Relaxed structures from a DFT study of SiMe3Cl adsorbed on α-cristobalite SiO2(101) with 4.9 Si-CH3 per nm²

They can include metastable forms and reference structures, such as a clean host or a free molecule. Learned potentials proposed many of the starting structures, and made any amorphous part.

A slab (C11ClH41O56Si33), relaxed in r2SCAN+rVV10 with the first 40 atoms held:
142
Lattice="12.8567 0 0 -2.0524 12.6918 0 0 0 30" pbc="T T F"
H 7.08 2.814 5
H 3.353 5.987 5
H -0.375 9.16 5
H 8.755 12.333 5
H 1.73 0.184 5.474
H 10.859 3.357 5.474
H 7.132 6.53 5.474
H 3.405 9.703 5.474
O 5.86 1.102 6.332
O 2.133 4.275 6.332
O 11.262 7.448 6.332
O 7.535 10.621 6.332
Si 6.589 2.542 6.355
Si 2.862 5.715 6.355
Si -0.866 8.888 6.355
Si 8.264 12.061 6.355
Si 2.254 0.294 6.843
O 9.267 0.518 6.773
Si 11.383 3.467 6.843
O 5.539 3.691 6.773
Si 7.656 6.64 6.843
O 1.812 6.864 6.773
Si 3.929 9.813 6.843
O 10.941 10.037 6.773
O 0 2.816 6.898
O 9.129 5.989 6.898
O 5.402 9.162 6.898
O 1.675 12.335 6.898
Si 5.232 0.017 7.345
O 2.383 1.84 7.29
Si 1.505 3.19 7.345
O 11.512 5.013 7.29
Si 10.634 6.363 7.345
O 7.785 8.186 7.29
Si 6.907 9.536 7.345
O 4.058 11.358 7.29
O 7.806 2.577 7.414
O 4.078 5.75 7.414
O 0.351 8.923 7.414
O 9.48 12.096 7.414
Si 9.104 1.72 7.842
Si 5.375 4.893 7.842
Si 1.648 8.065 7.841
Si 10.777 11.239 7.841
O 10.408 2.673 7.865
O 6.681 5.845 7.865
O 2.953 9.018 7.865
O -0.774 12.191 7.865
O 5.279 0.623 8.843
O 1.548 3.806 8.841
O 10.673 6.977 8.842
O 6.955 10.169 8.835
O 8.894 1.123 9.323
O 5.16 4.302 9.326
O 1.437 7.464 9.322
O 10.565 10.642 9.322
Si 4.74 0.371 10.342
Si 1.016 3.544 10.341
Si 10.145 6.712 10.342
O 5.662 8.453 10.309
Si 6.411 9.883 10.327
O 0.263 2.118 10.375
O 9.394 5.284 10.382
O 1.917 11.646 10.39
O 3.724 1.558 10.739
O 11.008 0.6 10.828
Si 9.542 1.274 10.794
O 7.271 3.772 10.826
Si 5.809 4.456 10.796
O -0.015 4.714 10.757
O 3.55 6.943 10.831
Si 2.086 7.623 10.791
O 9.11 7.876 10.763
O -0.185 10.108 10.831
Si -1.645 10.796 10.792
O 5.372 11.037 10.771
O 9.685 2.824 11.235
O 5.968 6.009 11.227
O 2.24 9.177 11.213
O -1.485 12.348 11.224
Si 5.047 7.346 11.322
O 5.954 0.398 11.414
Si 12.497 0.986 11.357
O 2.229 3.582 11.414
Si 8.759 4.155 11.358
O 11.363 6.757 11.408
O 7.614 9.902 11.412
Si 1.303 10.499 11.358
O 8.573 0.513 11.836
Si 3.545 2.731 11.849
O 1.121 6.875 11.847
O 10.232 10.054 11.839
O 4.837 3.717 11.854
Si -0.183 5.903 11.853
Si 8.942 9.071 11.851
Si 5.217 12.241 11.854
C 4.997 7.985 13.05
C 12.421 1.547 13.112
C 8.661 4.72 13.112
H 4.18 8.703 13.143
C 1.226 11.025 13.125
H 11.601 2.257 13.236
H 7.825 5.413 13.225
H 5.921 8.488 13.338
H 0.359 11.669 13.285
H 0.481 2.035 13.445
H 9.565 5.229 13.449
H 2.112 11.576 13.443
C 3.364 2.038 13.542
H 2.618 1.243 13.57
H 11.668 4.533 13.635
C -0.375 5.254 13.562
C 8.779 8.431 13.571
C 5.044 11.624 13.581
H 7.986 7.69 13.665
H 4.225 10.914 13.693
H 12.228 0.697 13.771
H 8.481 3.869 13.773
H 4.813 7.173 13.753
H 1.116 10.15 13.77
H 4.316 1.614 13.87
H 0.54 4.753 13.886
H 9.717 7.959 13.874
H 5.967 11.127 13.889
H 3.067 2.8 14.265
H -0.573 6.064 14.268
H 8.575 9.246 14.268
H 4.869 12.459 14.263
H 4.58 4.812 14.433
H 2.193 6.815 14.396
C 2.412 7.08 15.433
H 3.044 7.972 15.427
C 4.765 5.048 15.484
H 5.573 5.784 15.528
H 1.47 7.339 15.922
H 5.119 4.138 15.973
Si 3.252 5.7 16.353
Cl 1.885 4.126 16.48
C 3.657 6.204 18.096
H 4.369 7.032 18.096
H 2.762 6.527 18.63
H 4.101 5.376 18.652

A slab (C11ClH41O56Si33), relaxed in r2SCAN+rVV10 with the first 40 atoms held:
142
Lattice="12.8567 0 0 -2.0524 12.6918 0 0 0 30" pbc="T T F"
H 7.08 2.814 5
H 3.353 5.987 5
H -0.375 9.16 5
H 8.755 12.333 5
H 1.73 0.184 5.474
H 10.859 3.357 5.474
H 7.132 6.53 5.474
H 3.405 9.703 5.474
O 5.86 1.102 6.332
O 2.133 4.275 6.332
O 11.262 7.448 6.332
O 7.535 10.621 6.332
Si 6.589 2.542 6.355
Si 2.862 5.715 6.355
Si -0.866 8.888 6.355
Si 8.264 12.061 6.355
Si 2.254 0.294 6.843
O 9.267 0.518 6.773
Si 11.383 3.467 6.843
O 5.539 3.691 6.773
Si 7.656 6.64 6.843
O 1.812 6.864 6.773
Si 3.929 9.813 6.843
O 10.941 10.037 6.773
O 0 2.816 6.898
O 9.129 5.989 6.898
O 5.402 9.162 6.898
O 1.675 12.335 6.898
Si 5.232 0.017 7.345
O 2.383 1.84 7.29
Si 1.505 3.19 7.345
O 11.512 5.013 7.29
Si 10.634 6.363 7.345
O 7.785 8.186 7.29
Si 6.907 9.536 7.345
O 4.058 11.358 7.29
O 7.806 2.577 7.414
O 4.078 5.75 7.414
O 0.351 8.923 7.414
O 9.48 12.096 7.414
Si 9.103 1.719 7.84
Si 5.376 4.893 7.846
Si 1.648 8.066 7.84
Si 10.777 11.239 7.841
O 10.408 2.672 7.865
O 6.681 5.845 7.865
O 2.953 9.019 7.865
O -0.774 12.191 7.865
O 5.289 0.623 8.841
O 1.544 3.806 8.842
O 10.68 6.98 8.841
O 6.944 10.162 8.838
O 8.886 1.118 9.318
O 5.172 4.308 9.336
O 1.434 7.461 9.317
O 10.563 10.646 9.324
Si 4.74 0.374 10.335
Si 1.007 3.545 10.34
Si 10.137 6.715 10.337
O 5.656 8.46 10.344
Si 6.408 9.889 10.336
O 0.253 2.12 10.374
O 9.372 5.293 10.354
O 1.91 11.654 10.384
O 3.721 1.568 10.71
O 10.998 0.594 10.822
Si 9.536 1.279 10.785
Si 5.807 4.463 10.814
O -0.021 4.715 10.762
O 3.544 6.942 10.829
Si 2.083 7.626 10.784
O 9.112 7.888 10.754
O -0.188 10.114 10.829
Si -1.649 10.799 10.795
O 5.375 11.051 10.775
O 7.267 3.778 10.867
O 9.693 2.833 11.205
O 2.241 9.183 11.196
O -1.491 12.352 11.229
O 5.955 6.013 11.254
Si 5.031 7.35 11.349
Si 1.303 10.502 11.349
O 5.942 0.403 11.42
Si 12.484 0.987 11.351
O 2.22 3.582 11.414
Si 8.772 4.165 11.353
O 11.343 6.739 11.419
O 7.619 9.917 11.41
O 8.562 0.538 11.837
Si 3.537 2.726 11.831
O 1.106 6.892 11.838
O 10.233 10.056 11.844
O 4.828 3.713 11.863
Si -0.185 5.908 11.854
Si 8.939 9.075 11.852
Si 5.214 12.254 11.858
C 12.391 1.557 13.104
C 8.753 4.734 13.106
C 4.942 7.982 13.078
H 4.132 8.711 13.148
C 1.233 11.02 13.12
H 11.556 2.251 13.216
H 7.89 5.377 13.29
H 0.376 11.676 13.284
H 0.439 2.068 13.434
H 9.646 5.302 13.37
H 5.863 8.469 13.4
H 2.128 11.554 13.44
H 2.519 1.26 13.51
C 3.337 1.981 13.502
C -0.329 5.269 13.575
H 7.964 7.687 13.647
C 8.761 8.425 13.563
C 5.049 11.647 13.588
H 11.737 4.528 13.685
H 4.24 10.928 13.71
H 12.214 0.709 13.77
H 4.251 1.451 13.778
H 8.68 3.882 13.786
H 4.732 7.175 13.781
H 1.11 10.142 13.758
H 0.615 4.802 13.867
H 9.691 7.947 13.877
H 5.977 11.163 13.9
H 3.138 2.735 14.264
H -0.527 6.086 14.273
H 8.548 9.234 14.266
H 4.866 12.487 14.263
H 6.146 3.262 14.361
H 3.789 5.144 14.494
C 6.148 3.152 15.448
C 3.775 5.127 15.586
H 5.559 2.266 15.699
H 7.174 2.979 15.777
H 3.011 4.411 15.904
H 3.472 6.114 15.941
Cl 6.736 6.241 15.941
Si 5.434 4.649 16.285
C 5.343 4.418 18.127
H 4.677 3.588 18.376
H 6.328 4.197 18.543
H 4.964 5.315 18.619

A slab (C11ClH41O56Si33), relaxed in r2SCAN+rVV10 with the first 40 atoms held:
142
Lattice="12.8567 0 0 -2.0524 12.6918 0 0 0 30" pbc="T T F"
H 7.08 2.814 5
H 3.353 5.987 5
H -0.375 9.16 5
H 8.755 12.333 5
H 1.73 0.184 5.474
H 10.859 3.357 5.474
H 7.132 6.53 5.474
H 3.405 9.703 5.474
O 5.86 1.102 6.332
O 2.133 4.275 6.332
O 11.262 7.448 6.332
O 7.535 10.621 6.332
Si 6.589 2.542 6.355
Si 2.862 5.715 6.355
Si -0.866 8.888 6.355
Si 8.264 12.061 6.355
Si 2.254 0.294 6.843
O 9.267 0.518 6.773
Si 11.383 3.467 6.843
O 5.539 3.691 6.773
Si 7.656 6.64 6.843
O 1.812 6.864 6.773
Si 3.929 9.813 6.843
O 10.941 10.037 6.773
O 0 2.816 6.898
O 9.129 5.989 6.898
O 5.402 9.162 6.898
O 1.675 12.335 6.898
Si 5.232 0.017 7.345
O 2.383 1.84 7.29
Si 1.505 3.19 7.345
O 11.512 5.013 7.29
Si 10.634 6.363 7.345
O 7.785 8.186 7.29
Si 6.907 9.536 7.345
O 4.058 11.358 7.29
O 7.806 2.577 7.414
O 4.078 5.75 7.414
O 0.351 8.923 7.414
O 9.48 12.096 7.414
Si 9.103 1.72 7.84
Si 5.375 4.893 7.846
Si 1.648 8.065 7.84
Si 10.777 11.239 7.841
O 10.408 2.672 7.866
O 6.681 5.844 7.865
O 2.953 9.019 7.865
O -0.774 12.191 7.865
O 5.289 0.622 8.842
O 1.544 3.806 8.842
O 10.677 6.974 8.844
O 6.946 10.17 8.835
O 8.886 1.12 9.319
O 5.167 4.31 9.336
O 1.434 7.46 9.317
O 10.561 10.646 9.323
Si 4.737 0.373 10.335
Si 1.006 3.547 10.339
Si 10.137 6.714 10.342
O 5.662 8.453 10.317
Si 6.407 9.886 10.329
O 0.252 2.121 10.375
O 9.375 5.292 10.374
O 1.903 11.656 10.384
O 3.722 1.57 10.707
O 10.997 0.597 10.822
Si 9.533 1.277 10.787
Si 5.803 4.465 10.814
O -0.021 4.718 10.76
O 3.545 6.946 10.828
Si 2.083 7.627 10.784
O 9.111 7.888 10.754
O -0.193 10.113 10.831
Si -1.653 10.8 10.796
O 5.368 11.041 10.777
O 7.263 3.779 10.86
O 9.685 2.829 11.217
O 2.237 9.185 11.193
O -1.493 12.352 11.228
O 5.952 6.015 11.257
Si 5.035 7.357 11.337
Si 1.298 10.502 11.349
O 5.939 0.398 11.419
Si 12.483 0.988 11.352
O 2.219 3.583 11.414
Si 8.762 4.161 11.364
O 11.347 6.746 11.42
O 7.614 9.913 11.408
O 8.561 0.528 11.833
Si 3.536 2.726 11.83
O 1.109 6.891 11.84
O 10.227 10.058 11.844
O 4.826 3.714 11.864
Si -0.184 5.91 11.854
Si 8.935 9.074 11.852
Si 5.21 12.247 11.857
C 12.392 1.556 13.106
C 8.716 4.718 13.121
C 4.959 8.026 13.051
H 4.145 8.752 13.109
C 1.228 11.017 13.12
H 11.554 2.246 13.221
H 7.865 5.382 13.286
H 5.879 8.53 13.347
H 0.371 11.672 13.286
H 0.439 2.07 13.433
H 9.616 5.257 13.417
H 2.124 11.55 13.442
H 2.519 1.246 13.494
C 3.331 1.974 13.497
C -0.333 5.265 13.572
H 7.961 7.685 13.648
C 8.758 8.424 13.563
C 5.047 11.65 13.592
H 11.728 4.528 13.675
H 4.231 10.942 13.724
H 12.22 0.706 13.771
H 4.247 1.45 13.778
H 8.599 3.861 13.789
H 4.764 7.24 13.779
H 1.105 10.138 13.757
H 0.607 4.79 13.861
H 9.69 7.947 13.875
H 5.971 11.157 13.901
H 3.119 2.722 14.261
H 3.727 5.184 14.27
H -0.526 6.079 14.274
H 8.546 9.233 14.266
H 4.88 12.497 14.262
H 6.057 3.255 14.519
C 3.61 5.239 15.354
C 5.941 3.217 15.604
H 2.804 4.558 15.642
H 3.292 6.252 15.613
H 5.314 2.356 15.849
Cl 6.562 6.311 15.94
H 6.924 3.058 16.052
Si 5.177 4.783 16.252
C 4.878 4.692 18.085
H 4.159 3.902 18.315
H 4.476 5.634 18.463
H 5.802 4.479 18.625

A slab (C8H32O56Si32), relaxed in r2SCAN+rVV10 with the first 40 atoms held:
128
Lattice="12.8567 0 0 -2.0524 12.6918 0 0 0 26" pbc="T T F"
H 7.08 2.814 5
H 3.353 5.987 5
H -0.375 9.16 5
H 8.755 12.333 5
H 1.73 0.184 5.474
H 10.859 3.357 5.474
H 7.132 6.53 5.474
H 3.405 9.703 5.474
O 5.86 1.102 6.332
O 2.133 4.275 6.332
O 11.262 7.448 6.332
O 7.535 10.621 6.332
Si 6.589 2.542 6.355
Si 2.862 5.715 6.355
Si -0.866 8.888 6.355
Si 8.264 12.061 6.355
Si 2.254 0.294 6.843
O 9.267 0.518 6.773
Si 11.383 3.467 6.843
O 5.539 3.691 6.773
Si 7.656 6.64 6.843
O 1.812 6.864 6.773
Si 3.929 9.813 6.843
O 10.941 10.037 6.773
O 0 2.816 6.898
O 9.129 5.989 6.898
O 5.402 9.162 6.898
O 1.675 12.335 6.898
Si 5.232 0.017 7.345
O 2.383 1.84 7.29
Si 1.505 3.19 7.345
O 11.512 5.013 7.29
Si 10.634 6.363 7.345
O 7.785 8.186 7.29
Si 6.907 9.536 7.345
O 4.058 11.358 7.29
O 7.806 2.577 7.414
O 4.078 5.75 7.414
O 0.351 8.923 7.414
O 9.48 12.096 7.414
Si 9.103 1.72 7.841
Si 5.375 4.893 7.841
Si 1.648 8.066 7.841
Si 10.777 11.239 7.841
O 10.408 2.672 7.865
O 6.681 5.845 7.865
O 2.954 9.018 7.865
O -0.774 12.191 7.865
O 5.275 0.633 8.841
O 1.549 3.805 8.842
O 10.677 6.98 8.841
O 6.951 10.152 8.841
O 8.891 1.122 9.322
O 5.162 4.294 9.32
O 1.438 7.468 9.322
O 10.565 10.639 9.32
Si 4.744 0.362 10.34
Si 1.018 3.535 10.341
Si 10.146 6.706 10.34
Si 6.419 9.88 10.34
O 0.264 2.109 10.367
O 9.396 5.278 10.361
O 5.665 8.454 10.361
O 1.94 11.626 10.363
O 11.006 0.59 10.819
Si 9.543 1.272 10.79
O 3.711 1.525 10.768
O 7.28 3.763 10.815
Si 5.816 4.444 10.788
O -0.015 4.7 10.766
O 3.552 6.936 10.824
Si 2.089 7.618 10.791
O 9.111 7.868 10.769
O -0.175 10.109 10.816
Si -1.639 10.79 10.788
O 5.386 11.044 10.767
O 9.696 2.822 11.227
O 5.971 5.996 11.221
O 2.242 9.17 11.226
O -1.485 12.341 11.222
Si 12.495 0.978 11.347
Si 8.767 4.152 11.344
Si 5.042 7.325 11.345
Si 1.312 10.498 11.345
O 5.958 0.394 11.412
O 2.231 3.567 11.413
O 11.359 6.74 11.412
O 7.631 9.91 11.413
O 8.574 0.522 11.84
O 4.849 3.695 11.839
O 1.119 6.87 11.841
O 10.25 10.04 11.838
Si 3.55 2.723 11.854
Si -0.179 5.896 11.854
Si 8.951 9.067 11.854
Si 5.223 12.241 11.854
C 12.412 1.544 13.101
C 8.678 4.729 13.094
C 4.968 7.898 13.099
C 1.223 11.072 13.096
H 11.571 2.229 13.226
H 7.872 5.459 13.195
H 4.12 8.573 13.228
H 0.42 11.805 13.199
H 0.459 2.064 13.421
H 9.6 5.201 13.433
H 5.868 8.431 13.405
H 2.148 11.54 13.436
C 3.383 2.091 13.575
C -0.351 5.257 13.572
C 8.786 8.437 13.576
C 5.051 11.606 13.573
H 2.565 1.378 13.681
H 11.711 4.517 13.661
H 7.969 7.723 13.685
H 4.259 10.863 13.664
H 12.253 0.693 13.767
H 8.457 3.891 13.759
H 4.826 7.049 13.771
H 0.999 10.233 13.759
H 4.306 1.587 13.871
H 0.584 4.784 13.882
H 9.71 7.936 13.872
H 5.987 11.139 13.888
H 3.212 2.914 14.272
H -0.561 6.072 14.268
H 8.615 9.261 14.272
H 4.836 12.423 14.266
